Relaxed structures from a DFT study of NH3 adsorbed on Mo(321) precovered with 9.0 C per nm²

They can include metastable forms and reference structures, such as a clean host or a free molecule. Learned potentials proposed many of the starting structures, and made any amorphous part.

A slab (C10H3Mo66N), relaxed in rev-vdW-DF2 with the first 30 atoms held:
80
Lattice="9.9571 0 0 -1.9914 11.1768 0 0 0 25" pbc="T T F"
Mo 0 0 6
Mo 7.966 1.863 6
Mo 5.974 3.726 6
Mo 3.983 5.588 6
Mo 1.991 7.451 6
Mo 0 9.314 6
Mo 2.987 0.532 6.841
Mo 0.996 2.395 6.841
Mo 8.961 4.258 6.841
Mo 6.97 6.121 6.841
Mo 4.978 7.983 6.841
Mo 2.987 9.846 6.841
Mo 5.974 1.065 7.683
Mo 3.983 2.927 7.683
Mo 1.991 4.79 7.683
Mo 0 6.653 7.683
Mo 7.966 8.516 7.683
Mo 5.974 10.379 7.683
Mo 8.961 1.597 8.525
Mo 6.97 3.46 8.525
Mo 4.978 5.322 8.525
Mo 2.987 7.185 8.525
Mo 0.996 9.048 8.525
Mo -0.996 10.911 8.525
Mo 3.983 0.266 9.366
Mo 1.991 2.129 9.366
Mo 0 3.992 9.366
Mo 7.966 5.854 9.366
Mo 5.974 7.717 9.366
Mo 3.983 9.58 9.366
Mo 0.981 6.37 10.091
Mo -1.026 8.243 10.128
Mo 6.943 10.084 10.148
Mo 6.93 0.801 10.195
Mo 3.036 4.501 10.176
Mo 4.979 2.643 10.275
Mo 0.086 1.333 11.042
Mo 2.068 8.791 11.016
Mo 0.066 10.65 11.047
Mo 8.025 3.211 11.08
Mo 6.051 5.027 11.142
Mo 4.06 6.903 11.054
Mo 1.01 3.691 11.8
Mo 2.995 1.822 11.918
Mo -0.963 5.623 12.02
Mo 6.948 7.431 12.005
Mo 4.934 9.277 11.99
Mo 2.965 11.173 12.018
Mo 8.151 0.446 12.52
Mo 1.986 6.114 12.457
Mo 0.05 8.028 12.491
Mo 8.034 9.85 12.61
Mo 6.335 2.317 12.942
Mo 3.998 4.236 12.853
Mo 8.971 3.265 13.713
Mo 6.699 5.007 13.769
Mo 4.415 6.859 13.768
Mo 2.368 8.846 13.766
Mo 0.21 10.473 14.148
Mo 1.768 3.406 14.158
C 6.412 6.984 14.239
C 4.331 8.898 14.226
C 2.325 10.872 14.169
C 7.833 1.576 14.318
Mo 4.003 1.712 14.269
C 5.298 3.493 14.259
C 2.842 5.339 14.269
C 8.806 5.312 14.255
Mo 4.373 11.03 14.347
Mo 8.477 7.455 14.42
Mo 6.359 9.044 14.41
C 1.919 1.357 14.509
Mo -0.072 0.766 14.58
Mo 0.805 6.075 14.577
C 0.595 8.167 14.61
C -1.724 9.836 14.799
N 9.564 0.943 16.804
H 8.6 1.253 16.958
H 0.241 1.63 17.22
H 9.7 0.041 17.268

A slab (C10H3Mo66N), relaxed in rev-vdW-DF2 with the first 30 atoms held:
80
Lattice="9.9571 0 0 -1.9914 11.1768 0 0 0 25" pbc="T T F"
Mo 0 0 6
Mo 7.966 1.863 6
Mo 5.974 3.726 6
Mo 3.983 5.588 6
Mo 1.991 7.451 6
Mo 0 9.314 6
Mo 2.987 0.532 6.841
Mo 0.996 2.395 6.841
Mo 8.961 4.258 6.841
Mo 6.97 6.121 6.841
Mo 4.978 7.983 6.841
Mo 2.987 9.846 6.841
Mo 5.974 1.065 7.683
Mo 3.983 2.927 7.683
Mo 1.991 4.79 7.683
Mo 0 6.653 7.683
Mo 7.966 8.516 7.683
Mo 5.974 10.379 7.683
Mo 8.961 1.597 8.525
Mo 6.97 3.46 8.525
Mo 4.978 5.322 8.525
Mo 2.987 7.185 8.525
Mo 0.996 9.048 8.525
Mo -0.996 10.911 8.525
Mo 3.983 0.266 9.366
Mo 1.991 2.129 9.366
Mo 0 3.992 9.366
Mo 7.966 5.854 9.366
Mo 5.974 7.717 9.366
Mo 3.983 9.58 9.366
Mo 0.984 6.37 10.091
Mo -1.022 8.239 10.12
Mo 6.942 10.086 10.145
Mo 6.931 0.802 10.193
Mo 3.037 4.499 10.177
Mo 4.977 2.644 10.279
Mo 0.082 1.329 11.044
Mo 2.077 8.795 11.023
Mo 0.073 10.645 11.042
Mo 8.025 3.216 11.084
Mo 6.047 5.026 11.144
Mo 4.062 6.903 11.057
Mo 1.004 3.7 11.798
Mo 2.971 1.823 11.917
Mo 4.969 0.01 12.039
Mo -0.964 5.635 12.016
Mo 6.958 7.422 11.993
Mo 4.935 9.279 11.994
Mo 8.124 0.45 12.525
Mo 1.995 6.112 12.461
Mo 0.063 8.029 12.484
Mo 8.036 9.828 12.576
Mo 6.348 2.326 12.939
Mo 4.003 4.24 12.858
Mo 8.969 3.316 13.735
Mo 6.693 5.013 13.783
Mo 4.43 6.868 13.768
Mo 2.39 8.848 13.767
Mo 1.763 3.418 14.148
Mo 0.249 10.482 14.094
C 2.364 10.884 14.14
Mo 4.024 1.722 14.24
C 6.428 7.002 14.235
C 4.347 8.913 14.245
C 7.88 1.607 14.338
C 5.308 3.496 14.282
C 8.812 5.343 14.266
C 2.854 5.351 14.276
Mo -0.073 0.747 14.45
C 1.941 1.366 14.392
Mo 8.488 7.482 14.415
Mo 6.377 9.069 14.397
Mo 4.434 11.056 14.445
Mo 0.819 6.088 14.581
C 0.611 8.175 14.603
C -1.696 9.872 14.778
N 6.149 0.401 16.647
H 6.081 1.423 16.71
H 3.316 11.17 17.066
H 6.965 0.108 17.194

A slab (C10H3Mo66N), relaxed in rev-vdW-DF2 with the first 30 atoms held:
80
Lattice="9.9571 0 0 -1.9914 11.1768 0 0 0 25" pbc="T T F"
Mo 0 0 6
Mo 7.966 1.863 6
Mo 5.974 3.726 6
Mo 3.983 5.588 6
Mo 1.991 7.451 6
Mo 0 9.314 6
Mo 2.987 0.532 6.841
Mo 0.996 2.395 6.841
Mo 8.961 4.258 6.841
Mo 6.97 6.121 6.841
Mo 4.978 7.983 6.841
Mo 2.987 9.846 6.841
Mo 5.974 1.065 7.683
Mo 3.983 2.927 7.683
Mo 1.991 4.79 7.683
Mo 0 6.653 7.683
Mo 7.966 8.516 7.683
Mo 5.974 10.379 7.683
Mo 8.961 1.597 8.525
Mo 6.97 3.46 8.525
Mo 4.978 5.322 8.525
Mo 2.987 7.185 8.525
Mo 0.996 9.048 8.525
Mo -0.996 10.911 8.525
Mo 3.983 0.266 9.366
Mo 1.991 2.129 9.366
Mo 0 3.992 9.366
Mo 7.966 5.854 9.366
Mo 5.974 7.717 9.366
Mo 3.983 9.58 9.366
Mo 0.987 6.369 10.097
Mo -1.019 8.239 10.122
Mo 6.943 10.085 10.144
Mo 6.931 0.804 10.194
Mo 3.035 4.499 10.175
Mo 4.976 2.643 10.278
Mo 0.087 1.333 11.046
Mo 2.075 8.792 11.019
Mo 0.072 10.643 11.044
Mo 8.024 3.216 11.08
Mo 6.044 5.027 11.142
Mo 4.056 6.902 11.06
Mo 1.01 3.704 11.796
Mo 2.977 1.812 11.93
Mo 4.959 0.003 12.025
Mo -0.965 5.631 12.002
Mo 6.953 7.426 11.997
Mo 4.938 9.285 11.994
Mo 8.149 0.452 12.524
Mo 1.991 6.117 12.467
Mo 0.065 8.014 12.497
Mo 8.039 9.825 12.579
Mo 4 4.227 12.85
Mo 6.354 2.319 12.953
Mo 8.966 3.314 13.724
Mo 6.704 5.013 13.765
Mo 4.432 6.862 13.764
Mo 2.39 8.852 13.766
Mo 1.764 3.434 14.148
Mo 0.237 10.485 14.104
C 2.875 5.369 14.245
C 6.432 6.997 14.232
C 4.348 8.898 14.239
C 2.347 10.88 14.176
C 7.875 1.608 14.33
Mo 4.023 1.722 14.271
C 5.307 3.498 14.258
C 8.821 5.341 14.278
C 1.936 1.378 14.391
Mo 8.496 7.471 14.416
Mo 6.381 9.056 14.411
Mo 4.394 11.028 14.354
Mo -0.083 0.757 14.46
C 0.605 8.196 14.601
Mo 0.798 6.08 14.658
C -1.706 9.878 14.781
N 1.545 6.226 16.808
H 2.567 6.161 16.778
H 1.286 7.129 17.214
H 1.195 5.482 17.418

A slab (C10H3Mo66N), relaxed in rev-vdW-DF2 with the first 30 atoms held:
80
Lattice="9.9571 0 0 -1.9914 11.1768 0 0 0 25" pbc="T T F"
Mo 0 0 6
Mo 7.966 1.863 6
Mo 5.974 3.726 6
Mo 3.983 5.588 6
Mo 1.991 7.451 6
Mo 0 9.314 6
Mo 2.987 0.532 6.841
Mo 0.996 2.395 6.841
Mo 8.961 4.258 6.841
Mo 6.97 6.121 6.841
Mo 4.978 7.983 6.841
Mo 2.987 9.846 6.841
Mo 5.974 1.065 7.683
Mo 3.983 2.927 7.683
Mo 1.991 4.79 7.683
Mo 0 6.653 7.683
Mo 7.966 8.516 7.683
Mo 5.974 10.379 7.683
Mo 8.961 1.597 8.525
Mo 6.97 3.46 8.525
Mo 4.978 5.322 8.525
Mo 2.987 7.185 8.525
Mo 0.996 9.048 8.525
Mo -0.996 10.911 8.525
Mo 3.983 0.266 9.366
Mo 1.991 2.129 9.366
Mo 0 3.992 9.366
Mo 7.966 5.854 9.366
Mo 5.974 7.717 9.366
Mo 3.983 9.58 9.366
Mo 0.987 6.369 10.097
Mo -1.019 8.239 10.122
Mo 6.943 10.085 10.144
Mo 6.931 0.804 10.194
Mo 3.035 4.499 10.175
Mo 4.976 2.643 10.278
Mo 0.087 1.333 11.046
Mo 2.075 8.792 11.019
Mo 0.072 10.642 11.044
Mo 8.024 3.217 11.081
Mo 6.044 5.027 11.142
Mo 4.056 6.902 11.06
Mo 1.01 3.704 11.796
Mo 2.977 1.812 11.929
Mo 4.958 0.003 12.024
Mo -0.965 5.631 12.002
Mo 6.953 7.426 11.997
Mo 4.939 9.285 11.994
Mo 8.149 0.452 12.524
Mo 1.99 6.118 12.466
Mo 0.065 8.015 12.498
Mo 8.039 9.825 12.579
Mo 3.999 4.227 12.85
Mo 6.354 2.318 12.953
Mo 8.966 3.314 13.723
Mo 6.704 5.012 13.765
Mo 4.432 6.862 13.764
Mo 2.39 8.852 13.767
Mo 1.763 3.434 14.148
Mo 0.237 10.485 14.104
C 2.875 5.369 14.244
C 6.432 6.997 14.231
C 4.348 8.898 14.239
C 2.347 10.88 14.175
C 7.875 1.608 14.33
Mo 4.022 1.722 14.271
C 5.307 3.498 14.257
C 8.82 5.34 14.278
C 1.936 1.378 14.392
Mo 8.496 7.47 14.416
Mo 6.382 9.055 14.411
Mo 4.394 11.028 14.354
Mo -0.083 0.757 14.46
C 0.606 8.196 14.602
Mo 0.799 6.079 14.658
C -1.706 9.878 14.781
H 2.54 5.979 16.813
N 1.542 6.213 16.814
H 1.433 7.174 17.151
H 1.061 5.585 17.463

A slab (C10Mo66), relaxed in rev-vdW-DF2 with the first 30 atoms held:
76
Lattice="9.9571 0 0 -1.9914 11.1768 0 0 0 25" pbc="T T F"
Mo 0 0 6
Mo 7.966 1.863 6
Mo 5.974 3.726 6
Mo 3.983 5.588 6
Mo 1.991 7.451 6
Mo 0 9.314 6
Mo 2.987 0.532 6.841
Mo 0.996 2.395 6.841
Mo 8.961 4.258 6.841
Mo 6.97 6.121 6.841
Mo 4.978 7.983 6.841
Mo 2.987 9.846 6.841
Mo 5.974 1.065 7.683
Mo 3.983 2.927 7.683
Mo 1.991 4.79 7.683
Mo 0 6.653 7.683
Mo 7.966 8.516 7.683
Mo 5.974 10.379 7.683
Mo 8.961 1.597 8.525
Mo 6.97 3.46 8.525
Mo 4.978 5.322 8.525
Mo 2.987 7.185 8.525
Mo 0.996 9.048 8.525
Mo -0.996 10.911 8.525
Mo 3.983 0.266 9.366
Mo 1.991 2.129 9.366
Mo 0 3.992 9.366
Mo 7.966 5.854 9.366
Mo 5.974 7.717 9.366
Mo 3.983 9.58 9.366
Mo 0.984 6.37 10.091
Mo -1.022 8.239 10.122
Mo 6.942 10.085 10.145
Mo 6.93 0.803 10.194
Mo 3.037 4.498 10.177
Mo 4.977 2.643 10.278
Mo 0.088 1.332 11.046
Mo 2.077 8.79 11.017
Mo 0.072 10.646 11.042
Mo 8.026 3.217 11.08
Mo 6.048 5.026 11.145
Mo 4.063 6.903 11.056
Mo 1.008 3.698 11.796
Mo 2.98 1.815 11.931
Mo 4.959 0.003 12.026
Mo -0.961 5.636 12.018
Mo 6.953 7.426 11.999
Mo 4.937 9.283 11.997
Mo 8.144 0.453 12.523
Mo 1.992 6.113 12.46
Mo 0.064 8.033 12.486
Mo 8.038 9.828 12.583
Mo 3.996 4.235 12.858
Mo 6.35 2.323 12.952
Mo 8.966 3.311 13.721
Mo 6.701 5.013 13.774
Mo 4.424 6.862 13.772
Mo 2.382 8.851 13.769
Mo 1.759 3.421 14.149
Mo 0.229 10.478 14.115
C 6.424 6.996 14.231
C 4.344 8.901 14.233
C 2.342 10.879 14.174
C 7.871 1.607 14.33
Mo 4.02 1.72 14.272
C 5.301 3.496 14.261
C 8.819 5.343 14.261
C 2.855 5.353 14.275
C 1.93 1.368 14.396
Mo 8.49 7.475 14.415
Mo 6.376 9.056 14.408
Mo 4.389 11.029 14.355
Mo -0.091 0.754 14.463
Mo 0.824 6.096 14.585
C 0.603 8.18 14.607
C -1.711 9.874 14.785
